Relaxed structures from a DFT study of the reaction SiH3Cl(g) → SiH2Cl* + H* (dissociative adsorption) at the two atoms of one dimer (bare Si and bare Si) on clean Si(001)-2×1

They can include metastable forms and reference structures, such as a clean host or a free molecule. Learned potentials proposed many of the starting structures, and made any amorphous part.

A slab (ClH35Si113), relaxed in r2SCAN+rVV10 with the first 64 atoms held:
149
Lattice="15.3748 0 0 0 15.3748 0 0 0 25" pbc="T T F"
H 1.922 0.789 6
H 5.766 0.789 6
H 9.609 0.789 6
H 13.453 0.789 6
H 1.922 3.055 6
H 5.766 3.055 6
H 9.609 3.055 6
H 13.453 3.055 6
H 1.922 4.633 6
H 5.766 4.633 6
H 9.609 4.633 6
H 13.453 4.633 6
H 1.922 6.899 6
H 5.766 6.899 6
H 9.609 6.899 6
H 13.453 6.899 6
H 1.922 8.476 6
H 5.766 8.476 6
H 9.609 8.476 6
H 13.453 8.476 6
H 1.922 10.742 6
H 5.766 10.742 6
H 9.609 10.742 6
H 13.453 10.742 6
H 1.922 12.32 6
H 5.766 12.32 6
H 9.609 12.32 6
H 13.453 12.32 6
H 1.922 14.586 6
H 5.766 14.586 6
H 9.609 14.586 6
H 13.453 14.586 6
Si 1.922 1.922 6.968
Si 5.766 1.922 6.968
Si 9.609 1.922 6.968
Si 13.453 1.922 6.968
Si 1.922 5.766 6.968
Si 5.766 5.766 6.968
Si 9.609 5.766 6.968
Si 13.453 5.766 6.968
Si 1.922 9.609 6.968
Si 5.766 9.609 6.968
Si 9.609 9.609 6.968
Si 13.453 9.609 6.968
Si 1.922 13.453 6.968
Si 5.766 13.453 6.968
Si 9.609 13.453 6.968
Si 13.453 13.453 6.968
Si 0 1.922 8.327
Si 3.844 1.922 8.327
Si 7.687 1.922 8.327
Si 11.531 1.922 8.327
Si 0 5.766 8.327
Si 3.844 5.766 8.327
Si 7.687 5.766 8.327
Si 11.531 5.766 8.327
Si 0 9.609 8.327
Si 3.844 9.609 8.327
Si 7.687 9.609 8.327
Si 11.531 9.609 8.327
Si 0 13.453 8.327
Si 3.844 13.453 8.327
Si 7.687 13.453 8.327
Si 11.531 13.453 8.327
Si 3.862 0 9.686
Si 7.623 0 9.683
Si 11.545 0 9.683
Si 15.31 0 9.681
Si 3.911 3.844 9.684
Si 7.67 3.842 9.686
Si 11.591 3.844 9.683
Si 15.36 3.844 9.685
Si 3.863 7.687 9.685
Si 7.622 7.688 9.681
Si 11.545 7.688 9.684
Si 15.31 7.688 9.68
Si 3.911 11.531 9.683
Si 7.671 11.531 9.687
Si 11.591 11.53 9.683
Si 15.359 11.531 9.685
Si 1.89 0.001 10.939
Si 9.579 -0.001 10.941
Si 1.955 3.844 10.941
Si 9.636 3.843 10.944
Si 1.891 7.686 10.936
Si 9.575 7.686 10.938
Si 1.955 11.531 10.939
Si 9.637 11.526 10.947
Si 5.738 0.001 11.144
Si 13.423 0.001 11.138
Si 5.796 3.845 11.147
Si 13.48 3.846 11.138
Si 5.738 7.686 11.143
Si 13.424 7.688 11.137
Si 5.796 11.53 11.146
Si 13.48 11.53 11.138
Si 1.921 1.922 12.268
Si 9.611 1.919 12.269
Si 1.921 5.768 12.268
Si 9.607 5.766 12.263
Si 1.926 9.606 12.263
Si 9.608 9.604 12.27
Si 1.922 13.453 12.266
Si 9.609 13.452 12.267
Si 13.451 1.923 12.545
Si 13.449 5.768 12.544
Si 13.451 9.608 12.546
Si 13.451 13.453 12.543
Si 5.77 1.922 12.557
Si 5.777 5.768 12.556
Si 5.775 9.605 12.554
Si 5.767 13.454 12.553
Si 0.101 1.813 13.8
Si 7.801 1.819 13.808
Si 3.737 2.027 13.805
Si 11.429 2.038 13.805
Si 3.742 5.658 13.801
Si 11.411 5.679 13.775
Si 0.101 5.869 13.798
Si 7.805 5.889 13.813
Si 0.107 9.495 13.793
Si 7.801 9.481 13.814
Si 3.741 9.715 13.8
Si 11.416 9.708 13.785
Si 3.736 13.35 13.804
Si 11.426 13.353 13.8
Si 0.102 13.558 13.797
Si 7.796 13.561 13.803
Si 2.842 0.001 14.539
Si 10.548 0.008 14.54
Si 0.984 3.842 14.534
Si 8.691 3.856 14.526
Si 2.859 7.686 14.539
Si 0.985 11.527 14.527
Si 8.669 11.521 14.519
Si 10.619 7.694 14.683
Si 10.912 3.865 15.243
Si 10.889 11.529 15.234
Si 8.325 0.001 15.261
Si 3.207 3.845 15.258
Si 0.627 7.682 15.256
Si 8.312 7.687 15.313
Si 3.205 11.53 15.254
Si 0.616 15.372 15.26
H 13.517 9.728 16.226
Cl 11.802 7.508 16.995
Si 13.007 9.168 17.491
H 12.14 10.103 18.229
H 14.076 8.601 18.333

A slab (ClH35Si113), relaxed in r2SCAN+rVV10 with the first 64 atoms held:
149
Lattice="15.3748 0 0 0 15.3748 0 0 0 25" pbc="T T F"
H 1.922 0.789 6
H 5.766 0.789 6
H 9.609 0.789 6
H 13.453 0.789 6
H 1.922 3.055 6
H 5.766 3.055 6
H 9.609 3.055 6
H 13.453 3.055 6
H 1.922 4.633 6
H 5.766 4.633 6
H 9.609 4.633 6
H 13.453 4.633 6
H 1.922 6.899 6
H 5.766 6.899 6
H 9.609 6.899 6
H 13.453 6.899 6
H 1.922 8.476 6
H 5.766 8.476 6
H 9.609 8.476 6
H 13.453 8.476 6
H 1.922 10.742 6
H 5.766 10.742 6
H 9.609 10.742 6
H 13.453 10.742 6
H 1.922 12.32 6
H 5.766 12.32 6
H 9.609 12.32 6
H 13.453 12.32 6
H 1.922 14.586 6
H 5.766 14.586 6
H 9.609 14.586 6
H 13.453 14.586 6
Si 1.922 1.922 6.968
Si 5.766 1.922 6.968
Si 9.609 1.922 6.968
Si 13.453 1.922 6.968
Si 1.922 5.766 6.968
Si 5.766 5.766 6.968
Si 9.609 5.766 6.968
Si 13.453 5.766 6.968
Si 1.922 9.609 6.968
Si 5.766 9.609 6.968
Si 9.609 9.609 6.968
Si 13.453 9.609 6.968
Si 1.922 13.453 6.968
Si 5.766 13.453 6.968
Si 9.609 13.453 6.968
Si 13.453 13.453 6.968
Si 0 1.922 8.327
Si 3.844 1.922 8.327
Si 7.687 1.922 8.327
Si 11.531 1.922 8.327
Si 0 5.766 8.327
Si 3.844 5.766 8.327
Si 7.687 5.766 8.327
Si 11.531 5.766 8.327
Si 0 9.609 8.327
Si 3.844 9.609 8.327
Si 7.687 9.609 8.327
Si 11.531 9.609 8.327
Si 0 13.453 8.327
Si 3.844 13.453 8.327
Si 7.687 13.453 8.327
Si 11.531 13.453 8.327
Si 3.861 0 9.686
Si 7.625 0.001 9.684
Si 11.547 0.001 9.685
Si 15.309 0 9.681
Si 3.909 3.842 9.681
Si 7.669 3.84 9.682
Si 11.593 3.844 9.682
Si 15.357 3.844 9.684
Si 3.86 7.688 9.685
Si 7.622 7.689 9.679
Si 11.547 7.688 9.684
Si 15.311 7.688 9.681
Si 3.909 11.531 9.682
Si 7.675 11.531 9.687
Si 11.594 11.53 9.685
Si 15.358 11.53 9.687
Si 1.89 -0.001 10.938
Si 9.58 0.002 10.945
Si 1.954 3.842 10.937
Si 9.635 3.839 10.938
Si 1.89 7.688 10.94
Si 9.576 7.691 10.935
Si 1.955 11.529 10.941
Si 9.642 11.527 10.95
Si 5.738 0.001 11.144
Si 13.423 0 11.142
Si 5.795 3.84 11.139
Si 13.48 3.846 11.141
Si 5.737 7.688 11.139
Si 13.425 7.691 11.14
Si 5.797 11.534 11.141
Si 13.48 11.528 11.145
Si 9.599 5.763 12.247
Si 1.922 1.921 12.265
Si 9.614 1.924 12.275
Si 1.926 5.764 12.263
Si 1.924 9.608 12.271
Si 9.615 9.603 12.276
Si 1.921 13.452 12.267
Si 9.61 13.455 12.27
Si 13.452 1.925 12.549
Si 5.773 5.762 12.541
Si 13.451 5.771 12.546
Si 5.775 9.611 12.546
Si 13.452 13.452 12.549
Si 5.769 1.921 12.555
Si 13.451 9.605 12.559
Si 5.767 13.455 12.554
Si 0.105 1.81 13.8
Si 7.799 1.818 13.811
Si 3.735 2.027 13.804
Si 11.432 2.043 13.813
Si 3.747 5.652 13.793
Si 11.4 5.676 13.759
Si 0.109 5.869 13.796
Si 7.797 5.883 13.795
Si 0.108 9.499 13.809
Si 7.797 9.488 13.806
Si 3.749 9.725 13.798
Si 11.417 9.706 13.809
Si 3.735 13.35 13.804
Si 11.426 13.35 13.803
Si 0.104 13.557 13.801
Si 7.797 13.56 13.805
Si 2.838 0.001 14.536
Si 10.555 0.009 14.543
Si 0.991 3.839 14.531
Si 8.678 3.857 14.529
Si 2.883 7.688 14.52
Si 0.989 11.529 14.54
Si 8.676 11.522 14.525
Si 10.572 7.684 14.655
Si 10.906 3.879 15.247
Si 0.666 7.68 15.245
Si 10.892 11.532 15.249
Si 8.332 0 15.26
Si 3.214 3.845 15.258
Si 8.271 7.681 15.302
Si 3.215 11.534 15.261
Si 0.613 15.372 15.266
H 13.353 6.51 16.294
H 11.158 7.574 16.404
Si 12.481 7.332 17.152
Cl 13.267 9.18 17.455
H 12.108 6.701 18.431

A slab (ClH35Si113), relaxed in r2SCAN+rVV10 with the first 64 atoms held:
149
Lattice="15.3748 0 0 0 15.3748 0 0 0 25" pbc="T T F"
H 1.922 0.789 6
H 5.766 0.789 6
H 9.609 0.789 6
H 13.453 0.789 6
H 1.922 3.055 6
H 5.766 3.055 6
H 9.609 3.055 6
H 13.453 3.055 6
H 1.922 4.633 6
H 5.766 4.633 6
H 9.609 4.633 6
H 13.453 4.633 6
H 1.922 6.899 6
H 5.766 6.899 6
H 9.609 6.899 6
H 13.453 6.899 6
H 1.922 8.476 6
H 5.766 8.476 6
H 9.609 8.476 6
H 13.453 8.476 6
H 1.922 10.742 6
H 5.766 10.742 6
H 9.609 10.742 6
H 13.453 10.742 6
H 1.922 12.32 6
H 5.766 12.32 6
H 9.609 12.32 6
H 13.453 12.32 6
H 1.922 14.586 6
H 5.766 14.586 6
H 9.609 14.586 6
H 13.453 14.586 6
Si 1.922 1.922 6.968
Si 5.766 1.922 6.968
Si 9.609 1.922 6.968
Si 13.453 1.922 6.968
Si 1.922 5.766 6.968
Si 5.766 5.766 6.968
Si 9.609 5.766 6.968
Si 13.453 5.766 6.968
Si 1.922 9.609 6.968
Si 5.766 9.609 6.968
Si 9.609 9.609 6.968
Si 13.453 9.609 6.968
Si 1.922 13.453 6.968
Si 5.766 13.453 6.968
Si 9.609 13.453 6.968
Si 13.453 13.453 6.968
Si 0 1.922 8.327
Si 3.844 1.922 8.327
Si 7.687 1.922 8.327
Si 11.531 1.922 8.327
Si 0 5.766 8.327
Si 3.844 5.766 8.327
Si 7.687 5.766 8.327
Si 11.531 5.766 8.327
Si 0 9.609 8.327
Si 3.844 9.609 8.327
Si 7.687 9.609 8.327
Si 11.531 9.609 8.327
Si 0 13.453 8.327
Si 3.844 13.453 8.327
Si 7.687 13.453 8.327
Si 11.531 13.453 8.327
Si 3.861 0 9.685
Si 7.626 0 9.683
Si 11.548 0 9.686
Si 15.311 0 9.683
Si 3.908 3.844 9.682
Si 7.67 3.842 9.683
Si 11.594 3.844 9.683
Si 15.358 3.843 9.686
Si 3.86 7.687 9.685
Si 7.623 7.687 9.68
Si 11.547 7.687 9.685
Si 15.31 7.687 9.681
Si 3.908 11.531 9.682
Si 7.67 11.532 9.683
Si 11.594 11.531 9.683
Si 15.358 11.531 9.686
Si 1.891 0 10.941
Si 9.58 0 10.944
Si 1.954 3.844 10.94
Si 9.636 3.842 10.94
Si 1.889 7.687 10.939
Si 9.577 7.687 10.938
Si 1.954 11.531 10.94
Si 9.637 11.534 10.94
Si 5.739 0 11.141
Si 13.425 0 11.144
Si 5.795 3.845 11.141
Si 13.481 3.843 11.144
Si 5.738 7.687 11.14
Si 13.425 7.687 11.141
Si 5.795 11.53 11.141
Si 13.481 11.532 11.144
Si 1.925 1.922 12.267
Si 9.612 1.922 12.27
Si 1.922 5.766 12.268
Si 9.608 5.762 12.258
Si 1.922 9.609 12.267
Si 9.608 9.613 12.258
Si 1.926 13.452 12.268
Si 9.613 13.453 12.271
Si 5.769 1.923 12.548
Si 5.771 5.766 12.549
Si 5.771 9.608 12.549
Si 5.769 13.452 12.548
Si 13.455 1.921 12.555
Si 13.452 5.766 12.551
Si 13.452 9.609 12.551
Si 13.455 13.453 12.555
Si 0.112 1.814 13.805
Si 7.796 1.815 13.803
Si 3.743 2.032 13.802
Si 11.426 2.029 13.809
Si 3.741 5.661 13.8
Si 11.408 5.659 13.777
Si 0.106 5.872 13.804
Si 7.801 5.873 13.801
Si 0.107 9.501 13.804
Si 7.801 9.501 13.801
Si 3.74 9.715 13.8
Si 11.407 9.717 13.776
Si 3.743 13.344 13.802
Si 11.427 13.347 13.81
Si 0.111 13.558 13.805
Si 7.796 13.559 13.804
Si 2.866 0 14.538
Si 10.533 0.001 14.543
Si 0.996 3.844 14.538
Si 8.683 3.845 14.532
Si 2.854 7.688 14.538
Si 0.997 11.528 14.538
Si 8.683 11.529 14.531
Si 10.609 7.688 14.654
Si 0.642 -0.001 15.259
Si 8.307 0 15.263
Si 3.222 3.847 15.26
Si 10.906 3.854 15.253
Si 0.628 7.686 15.265
Si 8.303 7.687 15.273
Si 3.222 11.528 15.26
Si 10.906 11.521 15.253
H 11.427 7.692 16.224
Si 10.736 7.676 17.62
H 9.986 6.419 17.748
H 9.981 8.927 17.772
Cl 12.366 7.667 18.85
